Relaxed point defects in MgGa2SiN4 (I-42m)

Each is one defect in a periodic cell, named by the atoms that it adds and removes. Nearby atoms may have rearranged, and its site needn't be the most stable one. Unless it was free, the lattice is the bulk crystal's, which may come from another functional.

One interstitial O atom (Ga20Mg10N40OSi10, charge -2), loosely relaxed in r2SCAN:
81
Lattice="-4.538 0 8.5054 -9.076 4.538 0 -6.807 -6.807 -4.2527" pbc="T T T"
N -8.049 -5.515 -3.225
N -10.088 -3.55 -3.237
Ga -11.353 -0.019 -2.169
Ga -11.343 -4.567 -2.134
Ga -6.798 -4.52 -2.13
Ga -13.597 -2.268 -2.127
Ga -9.09 -2.293 -2.121
N -12.328 1.312 -1.297
N -7.788 1.275 -1.052
N -10.338 -5.788 -0.991
N -12.338 -3.305 -1.041
N -7.83 -3.282 -1.029
N -14.869 -1.258 -1.025
N -10.356 -1.289 -1.028
N -5.819 -1.277 -1.036
Mg -9.054 -4.551 0.018
Mg -13.602 -4.54 0.017
Si -15.872 -2.261 0.002
Si -11.34 -2.312 0.008
Si -6.84 -2.268 0.006
Mg -13.591 0.032 -0.025
Mg -9.069 0.009 -0.039
Mg -4.55 0.008 -0.027
Si -6.801 2.27 -0.011
Mg -9.107 4.511 0.002
Si -11.478 2.151 0.096
N -14.879 -3.274 1.022
N -10.307 -3.304 1.028
N -5.937 -3.266 1.05
N -12.339 -1.401 1.04
N -16.881 -1.28 1.042
N -7.838 -1.236 1.011
N -3.264 -1.083 1.022
O -12.506 1.113 1.002
N -10.163 1.296 1.005
N -5.808 1.258 1.013
N -7.775 3.302 1.008
Ga -11.345 -4.545 2.129
Ga -18.16 -2.27 2.137
Ga -13.612 -2.277 2.13
Ga -4.476 -2.315 2.108
Ga -9.077 -2.249 2.134
Ga -15.891 0.004 2.149
Ga -6.803 -0.012 2.133
Ga -2.26 0.038 2.125
Ga -11.379 0.072 2.086
Ga -9.032 2.29 2.112
N -10.091 -5.553 3.233
N -17.135 -3.537 3.221
N -12.613 -3.546 3.233
N -14.599 -0.999 3.244
N -10.08 -0.983 3.222
N -5.543 -1.012 3.243
N -8.045 1.028 3.235
N -10.062 3.554 3.229
N -8.087 -3.532 3.251
N -12.557 1.022 3.439
Mg -15.874 -2.275 4.24
Mg -11.355 -2.25 4.214
Si -9.071 0.025 4.229
Si -13.61 -4.547 4.25
Si -9.093 -4.543 4.25
Mg -6.8 -2.284 4.294
Si -13.587 -0.001 4.299
Si -4.546 -0.002 4.26
Mg -11.323 2.308 4.296
N -10.116 -3.532 5.236
N -17.157 -1.03 5.242
N -8.077 -0.968 5.243
N -12.612 -1.05 5.307
N -14.609 0.977 5.295
N -10.062 1.013 5.279
N -5.548 1.001 5.292
N -12.622 3.549 5.301
Ga -9.097 -2.25 6.304
Ga -11.343 -0.001 6.358
Ga -6.806 -0.04 6.404
Ga -13.656 2.273 6.406
Ga -9.064 2.268 6.373
N -5.842 -1.296 7.518
N -7.806 1.276 7.467

One interstitial O atom (Ga20Mg10N40OSi10), loosely relaxed in r2SCAN:
81
Lattice="-4.538 0 8.5054 -9.076 4.538 0 -6.807 -6.807 -4.2527" pbc="T T T"
Mg -6.829 -6.794 -4.195
N -8.098 -5.519 -3.221
N -10.114 -3.536 -3.242
Ga -6.811 -4.399 -2.285
Ga -13.496 -2.29 -2.282
Ga -11.36 0.002 -2.163
Ga -11.361 -4.552 -2.129
Ga -9.103 -2.277 -2.139
N -14.528 -0.92 -1.491
N -12.317 1.308 -1.053
N -10.353 -5.803 -1.01
N -12.373 -3.275 -1.035
N -7.815 -3.285 -1.034
N -10.366 -1.268 -1.043
N -5.808 -1.276 -1.04
N -7.839 1.234 -1.031
O -15.002 -1.239 -0.16
Mg -9.071 -4.564 0.025
Si -11.359 -2.27 -0.013
Si -6.811 -2.267 -0.009
Mg -9.106 -0.008 -0.007
Mg -4.556 -0.042 0.032
Mg -13.548 0.081 0.014
Si -6.84 2.219 0.011
Si -11.333 2.292 -0.004
Si -16.054 -2.415 0.273
N -10.359 -3.281 1.012
N -5.804 -3.242 1.026
N -12.344 -1.268 1.021
N -7.828 -1.259 1
N -3.258 -1.264 1.048
N -5.821 1.236 1.034
N -10.339 1.284 1.025
N -7.824 3.25 1.018
N -14.947 -3.397 1.15
N -17.03 -1.334 1.188
Ga -11.368 -4.539 2.129
Ga -13.632 -2.273 2.099
Ga -9.09 -2.258 2.1
Ga -4.546 -2.257 2.139
Ga -15.889 0 2.1
Ga -11.347 0.015 2.112
Ga -6.83 -0.013 2.131
Ga -2.276 0.027 2.145
Ga -9.074 2.274 2.143
Ga -18.271 -2.316 2.234
N -12.647 -3.544 3.22
N -8.071 -3.511 3.17
N -14.608 -0.994 3.185
N -10.078 -0.977 3.193
N -5.555 -0.998 3.232
N -12.614 1.005 3.22
N -8.082 1.011 3.234
N -10.141 -5.53 3.273
N -17.191 -3.584 3.262
N -10.066 3.565 3.26
Si -13.647 -4.547 4.248
Si -9.071 -4.502 4.194
Mg -15.864 -2.281 4.157
Mg -6.821 -2.271 4.236
Mg -11.372 -2.224 4.167
Si -13.627 -0.002 4.233
Si -9.087 0.001 4.245
Si -4.559 0.001 4.261
Mg -11.374 2.258 4.262
Mg -6.838 2.276 4.265
N -10.063 -3.425 5.146
N -17.082 -0.98 5.14
N -12.634 -1.019 5.256
N -8.066 -0.987 5.262
N -14.626 1.005 5.255
N -10.116 0.977 5.273
N -5.56 1.012 5.275
N -12.645 3.517 5.284
Ga -9.074 -2.257 6.347
Ga -11.376 -0.03 6.371
Ga -6.809 -0.003 6.382
Ga -13.64 2.252 6.38
Ga -9.13 2.16 6.46
N -5.788 -1.244 7.491
N -7.832 1.208 7.523

One interstitial O atom (Ga20Mg10N40OSi10, charge +2), relaxed in r2SCAN:
81
Lattice="-4.538 0 8.5054 -9.076 4.538 0 -6.807 -6.807 -4.2527" pbc="T T T"
N -8.074 -5.55 -3.253
N -10.109 -3.568 -3.255
Ga -11.377 -4.577 -2.159
Ga -6.804 -4.566 -2.154
Ga -13.638 -2.3 -2.153
Ga -9.133 -2.392 -2.076
Ga -11.451 -0.063 -2.072
N -10.357 -5.827 -1.061
N -12.372 -3.31 -1.058
N -7.811 1.258 -1.081
N -7.823 -3.331 -1.025
N -14.872 -1.272 -1.046
N -10.372 -1.307 -1.021
N -5.82 -1.293 -1.039
N -12.386 1.258 -1.024
Mg -9.039 -0.029 -0.105
Mg -4.555 0.039 -0.096
Si -11.345 2.272 -0.066
Mg -9.1 -4.589 -0.002
Si -15.871 -2.265 -0.023
Si -11.374 -2.332 -0.028
Si -6.841 -2.292 -0.036
Mg -13.642 -0.019 -0.01
Si -6.822 2.255 -0.039
N -3.261 -1.223 0.94
N -10.303 1.267 0.928
N -14.879 -3.276 1.004
N -10.361 -3.306 1.005
N -5.82 -3.288 1.002
N -16.882 -1.279 1.015
N -12.37 -1.293 0.994
N -7.836 -1.291 0.994
N -5.827 1.237 0.982
N -7.822 3.258 0.983
Ga -4.675 -2.059 1.88
Ga -11.135 -0.151 1.871
Ga -11.368 -4.562 2.109
Ga -18.161 -2.254 2.127
Ga -13.615 -2.302 2.118
Ga -9.079 -2.319 2.097
Ga -15.903 -0.009 2.119
Ga -6.853 0.001 2.084
Ga -2.262 0.007 2.102
Ga -9.073 2.27 2.093
O -12.3 1.298 2.772
N -10.096 -5.548 3.212
N -17.163 -3.557 3.184
N -8.079 -3.554 3.215
N -12.618 -3.546 3.213
N -14.619 -1.015 3.219
N -10.101 -1.023 3.203
N -5.561 -1.025 3.201
N -8.096 0.988 3.196
N -10.063 3.545 3.192
N -12.621 0.988 4.022
Si -13.616 -4.555 4.231
Si -9.093 -4.552 4.236
Mg -15.924 -2.316 4.231
Mg -11.361 -2.303 4.241
Mg -6.827 -2.297 4.241
Si -9.075 -0.019 4.225
Si -4.552 0 4.222
Mg -6.83 2.251 4.225
Mg -11.214 2.397 4.38
Si -13.805 -0.2 4.471
N -8.085 -1.028 5.248
N -5.561 0.992 5.241
N -10.089 -3.548 5.259
N -17.17 -1.034 5.253
N -10.058 0.968 5.273
N -12.64 3.554 5.269
N -12.646 -1.112 5.352
N -14.714 0.961 5.352
Ga -9.096 -2.284 6.35
Ga -6.816 -0.009 6.337
Ga -11.343 -0.017 6.364
Ga -13.621 2.268 6.362
Ga -9.056 2.269 6.365
N -5.813 -1.268 7.438
N -7.8 1.261 7.442
Mg -4.551 -0.009 8.478

One interstitial O atom (Ga20Mg10N40OSi10, charge +4), loosely relaxed in r2SCAN:
81
Lattice="-4.538 0 8.5054 -9.076 4.538 0 -6.807 -6.807 -4.2527" pbc="T T T"
Mg -15.882 -2.27 -4.244
N -8.086 -5.551 -3.232
N -10.093 -3.552 -3.243
Ga -13.326 -2.501 -2.355
Ga -6.992 -4.325 -2.281
Ga -11.295 -4.63 -2.168
Ga -9.127 -2.242 -2.157
Ga -11.33 0.015 -2.147
N -12.289 1.335 -1.075
N -10.327 -5.824 -1.007
N -12.291 -3.376 -1.015
N -7.873 -3.249 -1.011
N -10.377 -1.265 -1.04
N -5.827 -1.281 -1.042
N -13.876 -1.164 -1.017
N -7.829 1.241 -1.047
O -15.162 -1.12 -0.82
Mg -9.105 -4.539 0.023
Si -11.324 -2.297 -0.023
Si -6.834 -2.248 -0.006
Mg -9.096 -0.008 -0.016
Mg -4.555 -0.034 -0.021
Si -6.816 2.214 -0.039
Si -11.312 2.309 0.021
Si -16.074 -2.411 0.188
Mg -13.372 0.316 0.288
N -14.896 -3.287 1.037
N -10.363 -3.265 1.045
N -12.362 -1.316 1.01
N -7.83 -1.255 1.023
N -3.277 -1.265 1.03
N -5.813 1.247 1.017
N -10.334 1.273 1.027
N -7.805 3.241 1.022
N -5.85 -3.236 1.051
N -16.949 -1.271 1.082
Ga -11.365 -4.543 2.129
Ga -13.631 -2.29 2.141
Ga -9.072 -2.257 2.121
Ga -15.905 0.016 2.141
Ga -6.825 -0.007 2.129
Ga -2.289 -0.002 2.13
Ga -9.061 2.244 2.146
Ga -18.222 -2.295 2.171
Ga -4.567 -2.208 2.167
Ga -11.294 0.025 2.162
N -10.107 -5.541 3.241
N -17.165 -3.553 3.231
N -12.623 -3.541 3.228
N -8.096 -3.531 3.23
N -14.62 -0.993 3.19
N -10.08 -1.008 3.221
N -5.563 -0.983 3.242
N -12.631 0.991 3.176
N -8.075 0.997 3.238
N -10.079 3.539 3.221
Si -13.64 -4.549 4.224
Si -9.098 -4.537 4.231
Mg -15.83 -2.301 4.156
Mg -11.35 -2.249 4.215
Si -13.625 -0.001 4.229
Mg -11.386 2.239 4.248
Mg -6.823 -2.258 4.253
Si -9.082 -0.002 4.257
Si -4.548 -0.002 4.262
Mg -6.819 2.243 4.267
N -17.107 -1.006 5.213
N -14.623 1.006 5.25
N -10.082 -3.548 5.292
N -12.631 -1.013 5.251
N -8.084 -1.005 5.275
N -10.104 0.997 5.261
N -5.542 0.997 5.291
N -12.623 3.524 5.276
Ga -9.091 -2.251 6.37
Ga -11.367 -0.021 6.356
Ga -6.82 -0.007 6.369
Ga -9.109 2.21 6.395
Ga -13.619 2.254 6.362
N -5.801 -1.261 7.468
N -7.827 1.243 7.476

One interstitial O atom (Ga20Mg10N40OSi10, charge -1, atomic moments summing to 0.8 μB), loosely relaxed in r2SCAN:
81
Lattice="-4.538 0 8.5054 -9.076 4.538 0 -6.807 -6.807 -4.2527" pbc="T T T"
N -8.055 -5.518 -3.216
N -10.088 -3.543 -3.233
Ga -11.314 -0.046 -2.167
Ga -11.342 -4.561 -2.129
Ga -6.812 -4.519 -2.124
Ga -13.597 -2.275 -2.119
Ga -9.086 -2.28 -2.129
N -12.223 1.404 -1.302
N -10.335 -5.782 -0.989
N -12.338 -3.3 -1.034
N -7.834 -3.271 -1.029
N -14.897 -1.281 -1.036
N -10.35 -1.28 -1.009
N -5.819 -1.272 -1.012
N -7.794 1.273 -1.04
Mg -13.597 -4.543 0.025
Mg -9.059 -4.544 0.019
Si -15.89 -2.279 0.012
Si -11.343 -2.316 0.016
Si -6.85 -2.269 0.015
Mg -9.062 0.017 -0.013
Mg -4.54 0.016 -0.008
Si -6.8 2.27 -0.004
Mg -9.083 4.531 0.022
Mg -13.72 -0.104 0.093
Si -11.384 2.236 0.098
O -12.512 1.102 0.762
N -14.884 -3.282 1.028
N -10.311 -3.3 1.034
N -16.89 -1.28 1.043
N -7.837 -1.238 1.023
N -3.241 -1.095 1.037
N -10.17 1.314 1.033
N -5.806 1.261 1.019
N -7.773 3.296 1.021
N -5.945 -3.28 1.059
N -12.352 -1.406 1.054
Ga -4.492 -2.303 2.047
Ga -11.375 0.054 2.037
Ga -11.339 -4.551 2.133
Ga -18.164 -2.279 2.135
Ga -9.082 -2.25 2.137
Ga -6.8 -0.006 2.136
Ga -9.014 2.292 2.142
Ga -13.621 -2.306 2.152
Ga -15.922 -0.003 2.168
Ga -2.252 0.046 2.151
N -10.081 -5.55 3.243
N -12.606 -3.555 3.243
N -17.14 -3.54 3.223
N -14.616 -1.009 3.241
N -10.087 -0.979 3.214
N -5.529 -1.011 3.219
N -10.071 3.539 3.24
N -8.092 -3.524 3.263
N -12.594 1.01 3.298
N -8.039 1.018 3.252
Mg -15.887 -2.282 4.247
Mg -11.353 -2.249 4.215
Si -9.076 0.016 4.232
Si -13.612 -4.548 4.258
Si -9.09 -4.538 4.263
Mg -6.79 -2.266 4.259
Si -13.599 0.003 4.259
Si -4.539 -0.007 4.251
Mg -11.344 2.275 4.253
N -10.106 -3.529 5.265
N -17.152 -1.015 5.27
N -12.614 -1.022 5.286
N -8.075 -0.986 5.258
N -14.606 0.995 5.281
N -10.078 1.003 5.274
N -5.537 0.995 5.289
N -12.612 3.534 5.283
Ga -9.129 -2.224 6.322
Ga -11.348 0.003 6.37
Ga -6.798 -0.022 6.401
Ga -13.63 2.281 6.401
Ga -9.077 2.259 6.373
N -5.802 -1.264 7.517
N -7.807 1.273 7.472

One interstitial O atom (Ga20Mg10N40OSi10, charge +1, atomic moments summing to 0.8 μB), relaxed in r2SCAN:
81
Lattice="-4.538 0 8.5054 -9.076 4.538 0 -6.807 -6.807 -4.2527" pbc="T T T"
Mg -6.832 -6.797 -4.221
N -8.097 -5.531 -3.223
N -10.112 -3.541 -3.235
Ga -6.869 -4.376 -2.308
Ga -13.482 -2.33 -2.319
Ga -11.365 -4.558 -2.131
Ga -9.112 -2.27 -2.138
Ga -11.346 0.019 -2.144
N -14.508 -0.893 -1.475
N -10.357 -5.802 -1.013
N -12.386 -3.266 -1.036
N -7.819 -3.288 -1.033
N -10.369 -1.266 -1.038
N -5.813 -1.279 -1.036
N -7.839 1.239 -1.034
N -12.313 1.312 -1.047
O -14.941 -1.29 -0.22
Mg -9.089 -4.556 0.017
Si -11.364 -2.265 -0.008
Si -6.813 -2.268 -0.007
Mg -9.102 -0.006 -0.006
Mg -4.559 -0.038 0.031
Si -6.84 2.222 0
Si -11.328 2.295 0.001
Mg -13.516 0.109 0.051
Si -16.065 -2.439 0.264
N -10.365 -3.279 1.01
N -5.812 -3.254 1.025
N -12.35 -1.27 1.031
N -7.828 -1.265 1.002
N -3.263 -1.265 1.046
N -5.826 1.243 1.029
N -10.339 1.28 1.028
N -7.832 3.255 1.011
N -14.937 -3.38 1.143
N -17.001 -1.31 1.146
Ga -11.372 -4.539 2.121
Ga -13.626 -2.273 2.123
Ga -9.094 -2.257 2.095
Ga -4.548 -2.257 2.142
Ga -15.888 0.007 2.114
Ga -11.342 0.012 2.122
Ga -6.831 -0.011 2.129
Ga -2.288 0.018 2.144
Ga -9.076 2.263 2.139
Ga -18.259 -2.308 2.209
N -12.638 -3.546 3.231
N -8.077 -3.511 3.183
N -14.62 -0.995 3.2
N -10.078 -0.99 3.206
N -5.557 -0.999 3.228
N -12.619 0.998 3.218
N -8.085 1.008 3.232
N -10.129 -5.529 3.258
N -17.189 -3.568 3.257
N -10.068 3.558 3.251
Si -13.651 -4.548 4.246
Si -9.072 -4.507 4.187
Mg -15.859 -2.29 4.171
Mg -6.82 -2.264 4.241
Mg -11.376 -2.222 4.18
Si -13.629 0.001 4.24
Si -9.085 0 4.249
Si -4.561 0.001 4.258
Mg -11.38 2.249 4.257
Mg -6.838 2.267 4.264
N -10.056 -3.453 5.183
N -17.098 -0.971 5.172
N -12.636 -1.018 5.263
N -8.07 -0.99 5.267
N -14.628 1.008 5.258
N -10.113 0.981 5.274
N -5.561 1.01 5.274
N -12.638 3.522 5.276
Ga -9.063 -2.245 6.369
Ga -11.376 -0.026 6.373
Ga -6.809 -0.005 6.38
Ga -13.637 2.259 6.377
Ga -9.131 2.164 6.457
N -5.789 -1.245 7.488
N -7.831 1.213 7.518

One interstitial O atom (Ga20Mg10N40OSi10, charge +3, atomic moments summing to 0.8 μB), loosely relaxed in r2SCAN:
81
Lattice="-4.538 0 8.5054 -9.076 4.538 0 -6.807 -6.807 -4.2527" pbc="T T T"
N -10.092 -3.539 -3.251
N -8.097 -5.552 -3.233
Ga -13.313 -2.469 -2.382
Ga -7.014 -4.315 -2.304
Ga -11.304 -4.617 -2.165
Ga -9.126 -2.235 -2.162
Ga -11.338 0.021 -2.15
N -10.334 -5.821 -1.011
N -12.289 -3.339 -1.043
N -7.877 -3.245 -1.014
N -10.364 -1.255 -1.043
N -5.822 -1.285 -1.04
N -14.013 -1.208 -1.017
N -7.825 1.243 -1.039
N -12.301 1.303 -1.045
O -15.306 -1.16 -0.863
Mg -9.103 -4.548 0.023
Si -11.318 -2.289 -0.041
Si -6.825 -2.258 -0.005
Mg -9.086 -0.002 -0.01
Mg -4.55 -0.027 -0.022
Si -6.813 2.219 -0.026
Si -11.312 2.305 0
Mg -9.085 4.535 0.015
Si -16.104 -2.411 0.198
Mg -13.368 0.256 0.277
N -14.897 -3.269 1.031
N -5.839 -3.263 1.036
N -7.822 -1.262 1.023
N -3.278 -1.266 1.022
N -5.807 1.24 1.013
N -10.324 1.281 1.024
N -7.803 3.26 1.022
N -10.365 -3.252 1.051
N -16.971 -1.278 1.107
N -12.295 -1.325 1.06
Ga -11.366 -4.555 2.131
Ga -13.615 -2.287 2.139
Ga -9.061 -2.256 2.127
Ga -15.908 0.015 2.146
Ga -6.818 0 2.126
Ga -2.296 -0.011 2.128
Ga -9.057 2.256 2.147
Ga -18.235 -2.301 2.188
Ga -4.566 -2.215 2.151
Ga -11.272 0.044 2.17
N -10.116 -5.543 3.248
N -17.162 -3.558 3.23
N -12.616 -3.541 3.233
N -8.094 -3.526 3.233
N -14.603 -0.99 3.18
N -10.062 -1.002 3.23
N -5.558 -0.989 3.24
N -12.622 0.997 3.178
N -8.072 1.004 3.238
N -10.099 3.525 3.237
Mg -15.827 -2.292 4.143
Si -13.646 -4.551 4.227
Si -9.088 -4.547 4.228
Mg -11.335 -2.244 4.214
Si -13.616 0.004 4.228
Mg -6.81 2.261 4.249
Mg -6.816 -2.263 4.255
Si -9.066 0.005 4.269
Si -4.549 -0.003 4.266
Mg -11.392 2.237 4.265
N -17.081 -1.008 5.184
N -12.62 -1.009 5.25
N -10.08 -3.556 5.296
N -8.077 -1.01 5.283
N -14.616 1.002 5.252
N -10.098 0.997 5.27
N -5.548 1.01 5.277
N -12.627 3.522 5.28
Ga -9.073 -2.263 6.386
Ga -11.361 -0.018 6.369
Ga -6.802 -0.006 6.371
Ga -9.101 2.214 6.397
Ga -13.625 2.257 6.373
N -5.784 -1.251 7.478
N -7.82 1.247 7.469

One interstitial O atom (Ga20Mg10N40OSi10, charge +2), loosely relaxed in HSE06:
81
Lattice="-4.538 0 8.5054 -9.076 4.538 0 -6.807 -6.807 -4.2527" pbc="T T T"
N -8.077 -5.549 -3.25
N -10.106 -3.569 -3.252
Ga -11.374 -4.58 -2.159
Ga -6.806 -4.565 -2.153
Ga -13.639 -2.3 -2.154
Ga -9.13 -2.395 -2.076
Ga -11.454 -0.056 -2.073
N -10.358 -5.831 -1.064
N -12.372 -3.311 -1.065
N -7.805 1.263 -1.083
N -7.824 -3.33 -1.028
N -14.872 -1.271 -1.049
N -10.374 -1.307 -1.027
N -5.824 -1.292 -1.04
N -12.386 1.258 -1.025
Mg -9.033 -0.024 -0.116
Mg -4.547 0.046 -0.104
Si -11.351 2.267 -0.061
Mg -9.097 -4.592 -0.005
Si -15.868 -2.261 -0.025
Si -11.373 -2.339 -0.036
Si -6.848 -2.292 -0.04
Mg -13.641 -0.015 -0.006
Si -6.819 2.257 -0.038
N -3.266 -1.232 0.95
N -10.311 1.261 0.938
N -14.878 -3.271 1.004
N -10.36 -3.305 1.005
N -5.829 -3.284 1.006
N -16.879 -1.281 1.018
N -12.365 -1.299 0.993
N -7.837 -1.289 0.995
N -5.826 1.239 0.983
N -7.821 3.254 0.986
Ga -11.106 -0.183 1.848
Ga -4.709 -2.026 1.857
Ga -11.366 -4.563 2.106
Ga -18.164 -2.252 2.128
Ga -13.613 -2.305 2.118
Ga -9.071 -2.327 2.095
Ga -15.908 -0.011 2.121
Ga -6.859 0.008 2.085
Ga -2.264 0.007 2.101
Ga -9.075 2.27 2.093
O -12.314 1.285 2.814
N -10.095 -5.545 3.209
N -17.164 -3.56 3.177
N -8.081 -3.558 3.214
N -12.617 -3.547 3.209
N -14.622 -1.018 3.22
N -10.091 -1.027 3.199
N -5.565 -1.016 3.199
N -8.1 0.988 3.192
N -10.058 3.55 3.188
N -12.627 0.979 4.025
Si -13.614 -4.553 4.23
Si -9.095 -4.553 4.239
Mg -15.931 -2.323 4.235
Mg -11.358 -2.304 4.239
Mg -6.831 -2.292 4.24
Si -9.074 -0.017 4.229
Si -4.551 0.002 4.226
Mg -6.828 2.249 4.225
Mg -11.197 2.416 4.399
Si -13.822 -0.219 4.481
N -5.56 0.991 5.245
N -10.088 -3.548 5.263
N -12.643 -1.103 5.347
N -17.172 -1.031 5.257
N -8.087 -1.027 5.254
N -14.703 0.963 5.344
N -10.058 0.971 5.272
N -12.639 3.553 5.267
Ga -6.814 -0.009 6.338
Ga -9.097 -2.284 6.352
Ga -11.338 -0.01 6.366
Ga -13.616 2.274 6.368
Ga -9.049 2.269 6.363
N -5.815 -1.273 7.439
N -7.793 1.267 7.437
Mg -4.551 -0.008 8.479

One interstitial O atom (Ga20Mg10N40OSi10, charge +1, atomic moments summing to 0.8 μB), loosely relaxed in HSE06:
81
Lattice="-4.538 0 8.5054 -9.076 4.538 0 -6.807 -6.807 -4.2527" pbc="T T T"
Mg -6.831 -6.798 -4.226
N -8.099 -5.531 -3.221
N -10.111 -3.543 -3.233
Ga -6.889 -4.357 -2.324
Ga -13.47 -2.349 -2.339
Ga -11.361 -4.56 -2.129
Ga -9.118 -2.265 -2.139
Ga -11.347 0.018 -2.146
N -14.512 -0.898 -1.471
N -10.357 -5.805 -1.014
N -12.385 -3.263 -1.041
N -7.821 -3.284 -1.037
N -10.372 -1.266 -1.041
N -5.813 -1.282 -1.039
N -7.836 1.237 -1.038
N -12.31 1.314 -1.05
O -14.94 -1.295 -0.239
Mg -9.091 -4.553 0.02
Si -11.365 -2.263 -0.009
Si -6.813 -2.268 -0.007
Mg -9.101 -0.007 -0.005
Mg -4.557 -0.039 0.029
Si -6.839 2.218 -0.004
Si -11.327 2.297 0.002
Mg -13.513 0.119 0.054
Si -16.065 -2.441 0.265
N -10.368 -3.274 1.013
N -5.816 -3.255 1.029
N -12.351 -1.27 1.031
N -7.826 -1.268 1.006
N -5.826 1.244 1.033
N -10.341 1.282 1.031
N -7.831 3.248 1.011
N -14.937 -3.372 1.147
N -16.993 -1.31 1.147
N -3.26 -1.266 1.05
Ga -11.372 -4.535 2.122
Ga -13.623 -2.27 2.128
Ga -9.092 -2.259 2.098
Ga -4.549 -2.256 2.141
Ga -15.889 0.009 2.124
Ga -11.342 0.013 2.121
Ga -6.831 -0.013 2.129
Ga -2.288 0.016 2.146
Ga -9.075 2.26 2.14
Ga -18.254 -2.305 2.207
N -12.64 -3.545 3.232
N -8.082 -3.517 3.188
N -14.615 -0.993 3.2
N -10.075 -0.985 3.201
N -5.554 -0.996 3.227
N -12.621 0.998 3.216
N -8.085 1.005 3.231
N -10.064 3.56 3.25
N -10.127 -5.526 3.254
N -17.19 -3.572 3.254
Si -13.653 -4.548 4.245
Si -9.078 -4.509 4.195
Mg -15.856 -2.289 4.167
Mg -6.82 -2.263 4.241
Mg -11.372 -2.214 4.178
Si -13.627 0.003 4.241
Si -9.086 0 4.25
Si -4.561 0.001 4.26
Mg -11.381 2.247 4.261
Mg -6.838 2.266 4.266
N -10.065 -3.458 5.189
N -17.103 -0.977 5.179
N -12.639 -1.016 5.267
N -8.074 -0.991 5.27
N -14.628 1.006 5.261
N -10.11 0.979 5.279
N -5.558 1.01 5.279
N -12.64 3.524 5.282
Ga -9.065 -2.249 6.367
Ga -11.372 -0.028 6.372
Ga -6.809 -0.006 6.38
Ga -13.637 2.258 6.377
Ga -9.126 2.165 6.455
N -5.79 -1.247 7.484
N -7.827 1.215 7.515

One interstitial O atom (Ga20Mg10N40OSi10), loosely relaxed in HSE06:
81
Lattice="-4.538 0 8.5054 -9.076 4.538 0 -6.807 -6.807 -4.2527" pbc="T T T"
Mg -6.828 -6.793 -4.2
N -8.098 -5.519 -3.218
N -10.115 -3.54 -3.238
Ga -6.81 -4.395 -2.289
Ga -13.496 -2.286 -2.286
Ga -11.362 0.003 -2.163
Ga -11.363 -4.551 -2.126
Ga -9.106 -2.279 -2.139
N -14.538 -0.926 -1.496
N -12.312 1.312 -1.053
N -10.356 -5.808 -1.016
N -12.374 -3.269 -1.038
N -7.813 -3.284 -1.039
N -10.369 -1.27 -1.047
N -5.811 -1.281 -1.043
N -7.833 1.237 -1.033
O -15.002 -1.247 -0.166
Mg -9.073 -4.564 0.023
Si -11.36 -2.269 -0.011
Si -6.813 -2.269 -0.01
Mg -9.107 -0.007 -0.009
Mg -4.556 -0.043 0.029
Mg -13.551 0.079 0.01
Si -6.838 2.221 0.013
Si -11.333 2.295 0
Si -16.053 -2.415 0.276
N -10.359 -3.277 1.014
N -5.809 -3.243 1.028
N -12.346 -1.27 1.024
N -7.825 -1.259 1.002
N -5.823 1.237 1.038
N -10.341 1.285 1.029
N -7.823 3.248 1.023
N -3.259 -1.265 1.053
N -14.949 -3.394 1.156
N -17.027 -1.333 1.19
Ga -11.369 -4.536 2.125
Ga -13.632 -2.274 2.104
Ga -9.089 -2.256 2.098
Ga -4.548 -2.261 2.137
Ga -15.889 0 2.104
Ga -11.348 0.015 2.111
Ga -6.83 -0.013 2.132
Ga -2.274 0.024 2.145
Ga -9.075 2.274 2.143
Ga -18.268 -2.313 2.234
N -12.646 -3.546 3.218
N -8.075 -3.513 3.166
N -14.604 -0.991 3.185
N -10.074 -0.972 3.191
N -5.548 -0.995 3.228
N -12.617 1.001 3.217
N -8.085 1.008 3.229
N -10.138 -5.523 3.266
N -17.192 -3.589 3.256
N -10.063 3.566 3.261
Si -9.07 -4.502 4.196
Mg -15.863 -2.283 4.156
Mg -6.82 -2.27 4.233
Mg -11.371 -2.221 4.167
Si -13.627 0 4.236
Si -9.085 0.003 4.249
Si -13.644 -4.544 4.251
Si -4.556 0.001 4.264
Mg -11.375 2.256 4.261
Mg -6.839 2.274 4.266
N -10.061 -3.423 5.145
N -17.08 -0.979 5.14
N -12.638 -1.018 5.261
N -8.068 -0.988 5.265
N -14.626 1.004 5.259
N -10.115 0.976 5.279
N -5.559 1.009 5.279
N -12.646 3.518 5.289
Ga -9.074 -2.259 6.347
Ga -11.376 -0.032 6.371
Ga -6.811 -0.003 6.382
Ga -13.639 2.251 6.381
Ga -9.125 2.158 6.461
N -5.79 -1.247 7.486
N -7.825 1.21 7.525
